Relaxed surfaces of CdBeTe2 (Pna21)

Miller indices refer to the conventional cell with roughly a = 7.4 Å, b = 8.7 Å, c = 7.1 Å. A slab's termination, or an adsorbate's site, needn't be the most stable one. Unless it was free, the lattice is the bulk crystal's, which may come from another functional.

A (010) slab (8 Be, 8 Cd and 16 Te atoms), relaxed in r2SCAN+rVV10:
32
Lattice="7.0442 0 0 0 7.3258 0 0 0 29.8433" pbc="T T F"
Te 0.645 6.641 7.02
Te 4.639 3.987 7.43
Be 6.862 4.637 7.929
Cd 3.239 6.317 7.879
Te 1.126 3.208 9.325
Cd 0.038 0.589 9.445
Be 3.619 3.169 9.48
Te 4.28 0.793 9.76
Te 4.291 4.445 11.479
Cd 0.054 4.279 11.723
Be 3.582 6.795 11.705
Te 1.119 6.888 11.863
Te 4.646 0.429 13.668
Be 0.055 0.522 13.842
Cd 3.568 3.025 13.804
Te 0.766 2.866 14.054
Te 0.766 6.529 15.79
Be 0.055 4.185 16.001
Cd 3.568 6.688 16.039
Te 4.646 4.092 16.175
Te 1.119 3.226 17.98
Cd 0.054 0.616 18.12
Be 3.582 3.132 18.139
Te 4.291 0.782 18.364
Te 4.28 4.456 20.083
Cd 0.038 4.252 20.399
Be 3.619 6.832 20.363
Te 1.126 6.871 20.518
Be 6.862 0.974 21.914
Cd 3.239 2.654 21.964
Te 4.639 0.324 22.413
Te 0.645 2.978 22.824

A (010) slab (8 Be, 8 Cd and 16 Te atoms), relaxed in r2SCAN+rVV10:
32
Lattice="7.0442 0 0 0 7.3258 0 0 0 29.8437" pbc="T T F"
Te 1.113 3.349 7.022
Te 4.152 0.675 7.414
Cd 6.819 1.112 7.888
Be 3.227 2.807 7.912
Te 4.294 4.431 9.319
Cd 0.09 4.265 9.47
Be 3.581 6.812 9.466
Te 1.124 6.872 9.764
Te 4.655 0.423 11.468
Be 0.066 0.532 11.729
Cd 3.582 3.018 11.685
Te 0.767 2.891 11.874
Te 0.761 6.551 13.673
Be 0.065 4.203 13.829
Cd 3.567 6.689 13.833
Te 4.657 4.099 14.046
Te 1.135 3.227 15.797
Cd 0.045 0.637 16.011
Be 3.587 3.123 16.015
Te 4.283 0.775 16.171
Te 4.289 4.435 17.97
Be 3.588 6.794 18.115
Cd 0.06 4.307 18.159
Te 1.133 6.903 18.376
Te 4.646 0.454 20.08
Be 0.059 0.513 20.378
Cd 3.612 3.061 20.374
Te 0.772 2.895 20.525
Be 6.749 4.519 21.932
Cd 3.297 6.213 21.956
Te 0.63 6.651 22.43
Te 4.635 3.977 22.822

A (100) slab (8 Be, 8 Cd and 16 Te atoms), relaxed in r2SCAN+rVV10:
32
Lattice="7.0442 0 0 0 8.611 0 0 0 26.9243" pbc="T T F"
Te 0.572 1.258 7.023
Te 1.068 5.174 7.332
Cd 3.131 1.085 7.886
Be 3.261 5.312 8.072
Te 4.64 3.396 8.326
Be 0.129 3.201 8.432
Cd 0.152 7.535 8.524
Te 4.324 7.328 8.79
Te 0.765 3.056 10.825
Cd 3.573 3.271 10.989
Be 3.593 7.551 11.136
Te 1.141 7.742 11.182
Te 4.67 0.914 12.073
Be 0.086 1.102 12.145
Cd 0.063 5.381 12.257
Te 4.302 5.593 12.424
Te 0.78 1.287 14.501
Cd 3.585 1.075 14.668
Be 3.608 5.408 14.78
Te 1.148 5.219 14.852
Te 4.663 3.437 15.742
Be 0.071 3.246 15.788
Cd 0.051 7.577 15.935
Te 4.287 7.362 16.1
Te 0.802 3.022 18.135
Cd 3.674 3.229 18.4
Be 3.651 7.506 18.492
Te 1.118 7.701 18.599
Be 6.783 1.007 18.853
Cd 6.654 5.39 19.038
Te 4.59 0.869 19.592
Te 4.094 5.564 19.901

A (320) slab (20 Be, 20 Cd and 40 Te atoms), relaxed in r2SCAN+rVV10:
80
Lattice="7.0442 0 0 0 29.6988 0 0 0 23.3783" pbc="T T F"
Te 0.676 22.854 7.023
Te 4.653 25.463 7.002
Te 4.666 2.785 7.23
Te 0.705 15.024 7.234
Te 1.152 0.732 7.335
Te 4.213 18.321 7.324
Te 1.147 7.733 7.532
Te 4.193 10.461 7.56
Cd 3.279 23.223 7.845
Be 6.772 24.853 7.838
Cd 3.265 15.79 7.883
Cd 6.763 17.493 7.911
Be 6.906 2.602 7.983
Be 3.394 0.996 8.065
Be 3.356 8.328 8.113
Cd 6.863 10.074 8.059
Te 4.682 6.73 9.271
Te 0.791 4.292 9.396
Te 4.662 13.902 9.426
Be 0.091 14.172 9.431
Cd 3.611 26.451 9.405
Cd 3.616 4.105 9.476
Be 0.116 6.685 9.468
Be 3.615 19.128 9.539
Cd 0.068 21.685 9.499
Te 0.77 26.256 9.501
Cd 0.09 29.028 9.511
Be 3.606 11.68 9.591
Te 1.144 11.954 9.635
Te 1.136 19.069 9.727
Te 4.308 29.204 9.687
Te 4.301 21.494 9.798
Te 0.778 15.475 11.428
Te 4.658 17.967 11.435
Te 0.794 7.672 11.639
Cd 3.614 7.902 11.615
Cd 3.6 15.357 11.588
Be 0.084 17.841 11.556
Te 4.654 25.013 11.623
Be 0.079 25.225 11.628
Te 4.316 10.661 11.739
Be 3.606 0.492 11.822
Cd 0.078 2.976 11.79
Cd 0.092 10.431 11.763
Be 3.601 22.806 11.75
Te 1.132 23.018 11.755
Te 1.136 0.365 11.943
Te 4.3 2.857 11.95
Te 0.779 26.538 13.58
Te 4.666 6.379 13.743
Te 0.786 18.828 13.691
Te 4.658 28.962 13.651
Be 0.084 6.652 13.787
Be 0.093 28.903 13.839
Be 3.613 4.161 13.948
Be 3.639 11.647 13.91
Cd 0.094 14.228 13.902
Cd 3.612 19.003 13.867
Te 4.292 21.775 13.877
Cd 3.59 26.346 13.88
Te 1.14 4.43 13.952
Te 4.313 14.04 13.982
Cd 0.089 21.58 13.974
Te 1.16 11.602 14.107
Cd 3.341 8.258 15.319
Be 6.878 10.005 15.266
Be 6.916 17.336 15.314
Be 3.384 15.73 15.396
Cd 3.241 0.84 15.467
Cd 6.787 2.543 15.495
Be 3.25 23.178 15.54
Cd 6.802 24.808 15.534
Te 0.671 7.871 15.818
Te 4.669 10.6 15.846
Te 4.674 17.601 16.043
Te 0.691 0.011 16.055
Te 4.227 3.309 16.144
Te 1.144 15.548 16.149
Te 1.131 22.568 16.376
Te 4.198 25.178 16.355

A (210) slab (16 Be, 16 Cd and 32 Te atoms), relaxed in r2SCAN+rVV10 with the first 24 atoms held:
64
Lattice="7.0442 0 0 0 18.7154 0 0 0 27.1686" pbc="T T F"
Be 3.539 18.409 11.396
Cd 0.001 2.141 11.634
Te 1.087 18.26 11.573
Te 4.241 2 11.846
Te 0.719 6.787 12.099
Cd 3.523 7.037 12.145
Cd 0.001 9.49 12.488
Te 4.241 9.739 12.534
Te 0.719 14.526 12.788
Cd 3.523 14.386 12.999
Te 4.609 16.982 13.06
Be 0.017 16.833 13.237
Be 3.539 3.091 13.931
Te 1.087 3.322 13.947
Te 4.609 5.28 14.057
Be 0.017 5.511 14.073
Be 3.539 10.485 14.767
Te 1.087 10.336 14.944
Cd 0.001 12.932 15.004
Te 4.241 12.792 15.216
Te 0.719 17.579 15.47
Cd 3.523 17.828 15.516
Cd 0.001 1.566 15.859
Te 4.241 1.816 15.905
Te 1.052 0.371 7.042
Te 4.577 2.459 7.15
Be 3.291 0.59 7.757
Be 6.818 2.169 7.868
Te 1.073 7.336 8.026
Te 4.116 10.037 8.35
Te 0.568 14.638 8.552
Be 3.283 7.856 8.671
Cd 6.786 9.602 8.802
Cd 0.115 17.353 9.058
Te 4.293 17.665 9.178
Cd 3.141 15.117 9.273
Te 0.721 3.715 9.427
Cd 3.546 3.519 9.537
Te 4.601 6.149 9.671
Be 0.037 6.069 9.822
Be 3.53 10.991 10.516
Te 1.07 11.287 10.578
Be 0.017 13.526 10.635
Te 4.595 13.205 10.668
Te 0.727 6.633 16.138
Cd 3.535 6.37 16.435
Te 4.593 9.019 16.431
Be 0.022 8.948 16.673
Be 3.54 13.83 17.361
Te 1.067 14.097 17.351
Te 4.595 16.049 17.425
Be 0.012 16.319 17.489
Cd 6.665 4.792 17.903
Be 3.626 2.658 18.173
Te 1.096 2.47 18.356
Cd 3.175 10.339 18.442
Cd 6.722 12.058 18.691
Te 4.095 4.975 18.766
Te 0.619 9.473 18.969
Cd 3.264 17.743 19.193
Be 6.791 0.755 19.314
Te 4.153 12.709 19.429
Te 0.595 17.296 19.645
Te 4.592 1.292 19.957

A (110) slab (8 Be, 8 Cd and 16 Te atoms), relaxed in r2SCAN+rVV10 with the first 13 atoms held:
32
Lattice="7.0442 0 0 0 11.3056 0 0 0 24.9327" pbc="T T F"
Te 0.719 2.367 10.506
Cd 3.523 2.619 10.475
Cd 0.001 9.099 11.447
Te 4.241 9.028 11.691
Be 3.539 6.692 11.949
Te 1.087 6.603 12.163
Te 4.609 1.512 12.824
Be 0.017 1.738 12.77
Te 1.087 10.917 13.302
Be 3.539 10.691 13.356
Te 4.609 5.826 13.963
Be 0.017 5.737 14.177
Te 0.719 3.401 14.435
Te 4.558 8.135 7.102
Te 1.054 6.09 7.569
Be 6.795 8.043 7.848
Be 3.295 6.509 8.219
Te 4.54 1.195 8.262
Te 0.758 9.979 8.843
Cd 3.652 9.975 9.046
Be 6.647 0.754 9.123
Cd 0.042 5.102 9.984
Te 4.25 5.329 10.064
Cd 3.543 3.307 14.738
Cd 3.131 7.569 15.554
Te 4.292 10.103 15.634
Cd 0.13 9.697 15.724
Te 0.571 6.964 16.227
Cd 6.724 2.033 16.656
Be 3.168 0.473 16.966
Te 4.125 2.589 17.387
Te 1.056 11.289 17.866

A (120) slab (12 Be, 12 Cd and 24 Te atoms), relaxed in r2SCAN+rVV10:
48
Lattice="7.0442 0 0 0 16.9947 0 0 0 23.5602" pbc="T T F"
Te 4.624 14.762 6.971
Te 4.142 2.354 7.163
Te 4.605 10.253 7.351
Te 4.116 6.327 7.512
Be 6.691 14.68 8.009
Cd 6.669 2.012 8.061
Cd 6.745 6.355 8.106
Be 6.798 10.537 8.057
Te 0.808 12.638 8.438
Cd 3.713 12.622 8.537
Cd 3.693 16.917 8.503
Te 1.153 8.675 8.557
Be 3.659 4.223 8.663
Be 3.677 8.431 8.677
Te 0.825 16.614 8.823
Te 1.158 4.157 8.98
Te 4.682 4.07 10.904
Te 4.315 8.601 11.054
Be 0.095 4.028 11.192
Cd 0.081 8.375 11.196
Cd 0.072 12.664 11.217
Te 4.67 16.613 11.172
Be 0.089 16.8 11.185
Te 4.3 12.667 11.334
Te 0.778 1.917 12.226
Cd 3.594 1.92 12.343
Cd 3.604 6.209 12.364
Be 3.617 10.556 12.369
Be 3.611 14.779 12.375
Te 1.148 14.966 12.388
Te 0.793 5.983 12.506
Te 1.16 10.514 12.656
Te 4.68 10.427 14.58
Te 4.347 14.965 14.737
Be 0.155 6.153 14.883
Be 0.137 10.361 14.897
Cd 0.191 1.962 15.023
Te 4.675 5.909 15.003
Te 4.33 1.946 15.122
Cd 0.171 14.661 15.058
Be 3.276 4.047 15.504
Cd 3.223 8.229 15.454
Cd 3.147 12.572 15.499
Be 3.168 16.899 15.551
Te 0.594 8.257 16.048
Te 1.082 4.331 16.209
Te 0.62 12.23 16.397
Te 1.102 16.817 16.589

A (210) slab (32 Be, 32 Cd and 64 Te atoms), relaxed in r2SCAN+rVV10:
128
Lattice="7.0442 0 0 0 37.4309 0 0 0 28.0039" pbc="T T F"
Te 1.115 0.366 7.05
Te 4.638 2.438 7.155
Be 3.35 0.577 7.78
Be 6.876 2.156 7.887
Te 1.119 7.326 7.988
Te 1.127 26.027 8.03
Te 4.163 10.038 8.325
Te 4.179 28.734 8.344
Te 0.627 33.352 8.54
Be 3.325 7.855 8.643
Te 0.674 14.632 8.571
Be 3.329 26.556 8.67
Cd 6.831 9.589 8.783
Cd 6.849 28.294 8.801
Te 4.189 17.865 9.046
Cd 0.162 36.062 9.052
Te 0.643 22.327 9.233
Te 4.349 36.38 9.219
Cd 3.242 15.283 9.316
Cd 3.193 33.835 9.287
Cd 3.587 3.519 9.522
Te 0.763 3.69 9.464
Te 4.647 6.145 9.639
Cd 6.743 16.995 9.581
Te 4.681 24.827 9.602
Be 0.083 6.053 9.779
Be 0.163 24.648 9.803
Cd 3.208 22.512 10.121
Be 3.572 11.016 10.478
Be 3.586 29.711 10.494
Te 1.111 11.274 10.567
Te 4.63 13.234 10.641
Be 0.06 13.498 10.632
Te 1.128 30.007 10.559
Be 0.07 32.244 10.622
Te 4.65 31.923 10.68
Be 3.594 18.373 11.345
Be 3.607 37.126 11.454
Te 1.123 18.306 11.597
Cd 0.067 20.954 11.572
Te 1.15 36.965 11.568
Cd 0.06 2.118 11.711
Te 4.296 2.01 11.843
Te 4.308 20.677 11.903
Te 0.772 6.795 12.038
Cd 3.583 7.028 12.125
Te 0.79 25.482 12.064
Cd 3.606 25.742 12.103
Cd 0.05 9.5 12.5
Te 4.282 9.749 12.485
Cd 0.08 28.199 12.471
Te 4.308 28.447 12.497
Te 0.767 14.544 12.776
Te 0.781 33.26 12.77
Cd 3.579 14.355 13.016
Cd 3.589 33.085 13.035
Te 4.652 16.972 13.063
Te 4.68 35.689 13.097
Be 0.073 16.857 13.271
Be 0.095 35.565 13.259
Be 3.617 3.092 13.939
Te 1.159 3.338 13.982
Te 4.667 5.291 14.045
Be 0.075 5.535 14.022
Be 3.597 21.783 13.982
Te 1.145 22.027 13.959
Te 4.681 23.98 14.021
Be 0.094 24.226 14.065
Be 3.595 10.461 14.733
Be 3.617 29.184 14.745
Te 1.13 10.346 14.941
Te 1.158 29.06 14.907
Cd 0.057 12.963 14.988
Cd 0.067 31.664 14.969
Te 4.289 12.774 15.228
Te 4.303 31.489 15.234
Te 0.76 17.569 15.519
Cd 3.572 17.818 15.504
Te 0.786 36.301 15.507
Cd 3.602 36.55 15.533
Cd 0.083 1.576 15.901
Te 4.312 1.836 15.94
Cd 0.061 20.29 15.879
Te 4.294 20.523 15.966
Te 0.786 6.641 16.1
Te 0.774 25.308 16.161
Cd 3.582 25.2 16.293
Cd 3.589 6.364 16.432
Te 4.645 9.012 16.407
Te 4.672 27.783 16.435
Be 0.085 27.623 16.55
Be 0.072 8.945 16.659
Te 1.128 32.826 17.324
Be 3.582 13.82 17.372
Te 1.108 14.084 17.362
Te 4.633 16.044 17.437
Be 3.593 32.505 17.382
Te 4.65 34.742 17.445
Be 0.05 16.302 17.525
Be 0.064 35.038 17.51
Cd 6.73 4.806 17.883
Be 3.685 2.67 18.201
Be 3.605 21.265 18.225
Te 1.159 2.491 18.402
Cd 3.221 10.323 18.423
Te 1.125 21.173 18.365
Te 4.285 23.629 18.54
Cd 0.065 23.799 18.481
Cd 6.764 12.035 18.688
Cd 6.715 30.914 18.717
Te 4.165 4.991 18.771
Te 0.827 28.369 18.785
Te 0.667 9.453 18.958
Cd 3.684 28.687 18.952
Cd 3.309 17.729 19.22
Cd 3.327 36.455 19.202
Be 6.851 0.762 19.333
Te 4.196 12.686 19.433
Be 6.847 19.463 19.36
Te 4.149 31.397 19.464
Te 0.641 17.28 19.679
Te 0.657 36.015 19.66
Te 4.65 1.291 19.974
Te 4.641 19.992 20.016
Be 3.354 25.162 20.117
Be 6.872 26.741 20.224
Te 1.115 24.88 20.849
Te 4.637 26.953 20.954

A (110) slab (16 Be, 16 Cd and 32 Te atoms), relaxed in r2SCAN+rVV10:
64
Lattice="7.0442 0 0 0 22.6113 0 0 0 26.0048" pbc="T T F"
Te 4.194 0.695 7.022
Te 0.702 20.058 7.543
Cd 6.722 22.591 7.781
Cd 3.261 20.931 8.064
Te 4.133 4.345 8.637
Te 4.19 15.658 8.674
Be 3.667 1.989 9.035
Cd 6.761 4.184 9.209
Te 1.149 12.967 9.188
Te 1.161 1.825 9.292
Cd 6.855 15.359 9.25
Be 3.358 13.675 9.639
Te 4.643 8.068 9.711
Te 4.656 19.378 9.943
Be 0.086 19.615 9.852
Be 3.702 5.937 10.444
Te 1.172 6.21 10.418
Be 3.601 17.216 10.454
Te 1.14 17.483 10.467
Be 6.818 8.134 10.555
Te 4.683 1.082 11.088
Te 4.676 12.333 11.095
Be 0.098 0.984 11.343
Be 0.115 12.309 11.287
Cd 3.587 9.755 11.63
Te 0.794 21.254 11.581
Te 0.762 9.961 11.701
Cd 3.61 21.194 11.842
Cd 0.091 5.085 12.811
Te 4.322 5.325 12.76
Cd 0.088 16.368 12.845
Te 4.318 16.614 12.753
Cd 3.61 2.62 13.16
Te 0.8 13.663 13.245
Cd 3.613 13.903 13.194
Te 0.796 2.374 13.252
Cd 0.087 20.405 14.163
Te 4.284 9.027 14.304
Cd 0.065 9.232 14.375
Te 4.316 20.345 14.424
Be 3.637 6.679 14.718
Be 3.62 18.003 14.662
Te 1.154 6.654 14.91
Te 1.161 17.906 14.916
Be 3.296 10.854 15.45
Te 4.662 1.504 15.538
Be 0.079 1.772 15.551
Te 4.694 12.778 15.587
Be 0.18 13.051 15.56
Te 1.134 22.221 16.062
Be 3.608 21.984 16.153
Te 1.121 10.92 16.294
Be 6.88 5.313 16.366
Te 4.683 17.163 16.713
Cd 3.333 3.629 16.754
Te 4.671 6.021 16.817
Cd 3.239 14.804 16.796
Be 0.145 16.998 16.97
Te 0.668 3.329 17.331
Te 0.611 14.643 17.368
Cd 6.783 20.668 17.94
Cd 3.2 19.008 18.223
Te 4.224 21.541 18.462
Te 0.671 18.292 18.983
